Relaxed structures: P21/c As2Se3(010) on Pm-3m BaSnO3(100)

1 cell of As2Se3(010) on 3 of BaSnO3(100), with [100] along [010]; the film is strained by +2.1% and −4.3% in the plane and +0.4% along its normal. The learned potential PET-MAD placed the film on the substrate, for up to three pairs of terminations. DFT then relaxed up to 6 Å on each side of the interface, with the rest of the substrate held and the rest of the film rigid, and the same atoms of each slab alone.

The interface (20 As, 15 Ba, 45 O, 30 Se and 15 Sn atoms), relaxed in r2SCAN+rVV10:
125
Lattice="4.1233 0 0 0 12.3698 0 0 0 57.6" pbc="T T F"
O 2.059 2.06 6.804
O 2.059 6.183 6.804
O 2.059 10.307 6.804
Ba 0.001 -0.001 6.928
Ba 0.001 4.122 6.928
Ba 0.001 8.245 6.928
Sn 2.061 2.059 8.843
Sn 2.061 6.183 8.843
Sn 2.061 10.306 8.843
O 0 2.06 8.864
O 2.062 4.122 8.864
O 0 6.183 8.864
O 2.062 8.245 8.864
O 0 10.306 8.864
O 2.062 12.368 8.864
O 2.061 2.062 10.914
Ba 4.121 4.12 10.943
O 2.061 6.185 10.914
Ba 4.121 8.244 10.943
O 2.061 10.309 10.914
Ba 4.121 12.367 10.943
O 2.062 0 12.977
O 0 2.062 12.977
Sn 2.062 2.062 12.977
O 2.062 4.123 12.977
O 0 6.185 12.977
Sn 2.062 6.185 12.977
O 2.062 8.246 12.977
O 0 10.308 12.977
Sn 2.062 10.308 12.977
Ba 0 0 15.039
O 2.062 2.062 15.039
Ba 0 4.123 15.039
O 2.062 6.185 15.039
Ba 0 8.246 15.039
O 2.062 10.308 15.039
O 2.062 0 17.1
O 0 2.062 17.1
Sn 2.062 2.062 17.1
O 2.062 4.123 17.1
O 0 6.185 17.1
Sn 2.062 6.185 17.1
O 2.062 8.246 17.1
O 0 10.308 17.1
Sn 2.062 10.308 17.1
Ba 0 0 19.162
O 2.062 2.062 19.162
Ba 0 4.123 19.162
O 2.062 6.185 19.162
Ba 0 8.246 19.162
O 2.062 10.308 19.162
O 2.059 0.002 21.224
O 0.001 2.064 21.23
Sn 2.063 2.061 21.213
O 2.062 4.122 21.213
O 0.001 6.182 21.226
Sn 2.062 6.185 21.212
O 2.058 8.246 21.225
Sn 2.057 10.31 21.223
O 4.119 10.31 21.228
O 2.07 2.091 23.278
Ba 0.006 4.123 23.298
O 2.068 6.149 23.271
Ba 4.115 8.265 23.31
O 2.047 10.316 23.291
Ba 4.117 12.353 23.316
O 2.038 0.015 25.244
O 2.032 8.236 25.222
Sn 2.071 2.073 25.293
O 2.066 4.121 25.328
O 0.008 6.172 25.33
Sn 2.068 6.173 25.285
Sn 2.037 10.311 25.339
O 4.098 10.31 25.327
O 0.011 2.072 25.378
Se 3.678 7.648 27.643
Se 3.679 0.611 27.727
As 1.016 5.875 28.379
As 1.02 2.391 28.473
Se 1.726 10.315 28.585
Se 3.756 4.142 29.47
As 3.124 8.603 29.769
As 3.089 11.995 29.823
Se 1.602 6.863 30.493
Se 1.604 1.406 30.607
Se 1.295 9.998 32.512
Se 1.296 4.428 32.793
As 3.918 11.731 33.404
As 3.883 2.745 33.623
Se 3.232 7.171 33.62
Se 1.172 0.995 34.631
As 1.822 8.928 34.622
As 1.855 5.535 34.845
Se 3.356 10.614 35.45
Se 3.358 3.806 35.737
Se 3.539 7.482 37.526
Se 3.546 0.69 37.809
As 0.913 5.753 38.422
As 0.958 2.372 38.644
Se 1.605 10.307 38.627
As 3.022 8.557 39.637
Se 3.665 4.119 39.654
As 2.975 11.943 39.853
Se 1.482 6.875 40.464
Se 1.48 1.302 40.757
Se 1.295 9.998 42.539
Se 1.296 4.428 42.82
As 3.918 11.731 43.431
As 3.883 2.745 43.65
Se 3.232 7.171 43.647
As 1.822 8.928 44.649
Se 1.172 0.995 44.659
As 1.855 5.535 44.873
Se 3.356 10.614 45.477
Se 3.358 3.806 45.764
Se 3.64 7.438 47.63
Se 3.648 0.642 47.806
As 1.019 5.709 48.547
As 1.053 2.34 48.664
Se 1.681 10.235 48.714
Se 3.758 4.061 49.713
As 3.111 8.512 49.716
As 3.079 11.93 49.857
Se 1.589 6.812 50.586
Se 1.556 1.258 50.742

The strained slab of P21/c As2Se3(010) alone (20 As and 30 Se atoms), relaxed in r2SCAN+rVV10:
50
Lattice="4.1233 0 0 0 12.3698 0 0 0 38.4" pbc="T T F"
Se 3.53 7.546 7.61
Se 3.557 0.684 7.768
As 0.904 5.827 8.471
As 0.93 2.412 8.629
Se 1.609 10.323 8.617
Se 3.657 4.137 9.667
As 3.002 8.606 9.699
As 2.973 11.967 9.811
Se 1.476 6.9 10.527
Se 1.488 1.35 10.71
Se 1.183 10.068 12.574
Se 1.184 4.498 12.854
As 3.807 11.801 13.466
As 3.772 2.815 13.684
Se 3.121 7.241 13.682
Se 1.061 1.065 14.693
As 1.71 8.998 14.684
As 1.743 5.605 14.907
Se 3.245 10.684 15.511
Se 3.247 3.876 15.799
Se 3.428 7.552 17.588
Se 3.435 0.76 17.871
As 0.802 5.824 18.483
As 0.847 2.442 18.706
Se 1.494 10.377 18.688
Se 3.554 4.189 19.715
As 2.91 8.627 19.698
As 2.863 12.014 19.915
Se 1.371 6.945 20.526
Se 1.368 1.372 20.818
Se 1.183 10.068 22.601
Se 1.184 4.498 22.881
As 3.807 11.801 23.493
As 3.772 2.815 23.712
Se 3.121 7.241 23.709
Se 1.061 1.065 24.72
As 1.71 8.998 24.711
As 1.743 5.605 24.934
Se 3.245 10.684 25.538
Se 3.247 3.876 25.826
Se 3.528 7.508 27.691
Se 3.536 0.712 27.867
As 0.907 5.779 28.608
As 0.941 2.41 28.726
Se 1.569 10.305 28.775
Se 3.646 4.131 29.774
As 3 8.582 29.778
As 2.967 12 29.918
Se 1.478 6.882 30.648
Se 1.444 1.328 30.803

The interface (20 As, 15 Ba, 45 O, 30 Se and 15 Sn atoms), relaxed in r2SCAN+rVV10:
125
Lattice="4.1233 0 0 0 12.3698 0 0 0 57.6" pbc="T T F"
O 4.122 2.059 6.749
O 2.064 4.122 6.749
O 4.122 6.182 6.749
O 2.064 8.245 6.749
O 4.122 10.306 6.749
O 2.064 12.368 6.749
Sn 2.06 2.06 6.767
Sn 2.06 6.184 6.767
Sn 2.06 10.307 6.767
Ba 4.122 4.12 8.74
Ba 4.122 8.243 8.74
Ba 4.122 12.366 8.74
O 2.062 2.061 8.794
O 2.062 6.184 8.794
O 2.062 10.307 8.794
O 0.001 2.061 10.85
O 0.001 6.185 10.85
O 0.001 10.308 10.85
Sn 2.062 2.06 10.855
O 2.064 4.122 10.85
Sn 2.062 6.183 10.855
O 2.064 8.245 10.85
Sn 2.062 10.306 10.855
O 2.064 12.368 10.85
Ba 0 0 12.91
O 2.062 2.062 12.91
Ba 0 4.123 12.91
O 2.062 6.185 12.91
Ba 0 8.246 12.91
O 2.062 10.308 12.91
O 2.062 0 14.972
O 0 2.062 14.972
Sn 2.062 2.062 14.972
O 2.062 4.123 14.972
O 0 6.185 14.972
Sn 2.062 6.185 14.972
O 2.062 8.246 14.972
O 0 10.308 14.972
Sn 2.062 10.308 14.972
Ba 0 0 17.033
O 2.062 2.062 17.033
Ba 0 4.123 17.033
O 2.062 6.185 17.033
Ba 0 8.246 17.033
O 2.062 10.308 17.033
O 2.062 0 19.095
O 0 2.062 19.095
Sn 2.062 2.062 19.095
O 2.062 4.123 19.095
O 0 6.185 19.095
Sn 2.062 6.185 19.095
O 2.062 8.246 19.095
O 0 10.308 19.095
Sn 2.062 10.308 19.095
Ba 4.122 0.015 21.131
Ba 0.003 4.122 21.146
Ba 4.121 8.234 21.129
O 2.054 10.31 21.14
O 2.067 2.075 21.164
O 2.067 6.171 21.161
O 2.053 0.013 23.19
O 0.01 2.066 23.232
O 2.068 4.123 23.235
O 0.008 6.181 23.225
Sn 2.068 6.183 23.246
O 2.051 8.237 23.183
Sn 2.043 10.312 23.19
O 4.108 10.312 23.153
Sn 2.07 2.063 23.252
Ba 4.061 8.322 25.116
Ba 4.069 12.298 25.139
Ba 0.04 4.12 25.19
O 2.049 10.311 25.206
O 2.103 2.084 25.314
O 2.104 6.16 25.304
Se 1.813 7.57 27.718
Se 1.823 0.658 27.815
As 3.298 5.827 28.449
As 3.307 2.415 28.556
Se 4.026 10.311 28.749
Se 1.91 4.133 29.598
As 1.304 8.594 29.863
As 1.278 11.977 29.925
Se 3.889 6.842 30.552
Se 3.9 1.404 30.677
Se 3.613 9.976 32.601
Se 3.614 4.406 32.881
As 2.113 11.709 33.492
As 2.078 2.723 33.711
Se 1.427 7.149 33.708
Se 3.49 0.973 34.72
As 0.016 8.906 34.71
As 0.049 5.513 34.934
Se 1.551 10.592 35.538
Se 1.553 3.784 35.825
Se 1.734 7.46 37.614
Se 1.741 0.668 37.897
As 3.231 5.731 38.51
As 3.276 2.349 38.733
Se 3.923 10.285 38.715
Se 1.86 4.097 39.742
As 1.216 8.535 39.725
As 1.169 11.921 39.942
Se 3.8 6.852 40.552
Se 3.798 1.279 40.845
Se 3.613 9.976 42.628
Se 3.614 4.406 42.908
As 2.113 11.709 43.52
As 2.078 2.723 43.738
Se 1.427 7.149 43.735
Se 3.49 0.973 44.747
As 0.016 8.906 44.738
As 0.049 5.513 44.961
Se 1.551 10.592 45.565
Se 1.553 3.784 45.853
Se 1.834 7.416 47.718
Se 1.843 0.62 47.894
As 3.337 5.687 48.635
As 3.37 2.318 48.752
Se 3.999 10.213 48.802
Se 1.952 4.039 49.801
As 1.306 8.49 49.804
As 1.273 11.908 49.945
Se 3.907 6.79 50.674
Se 3.874 1.236 50.83
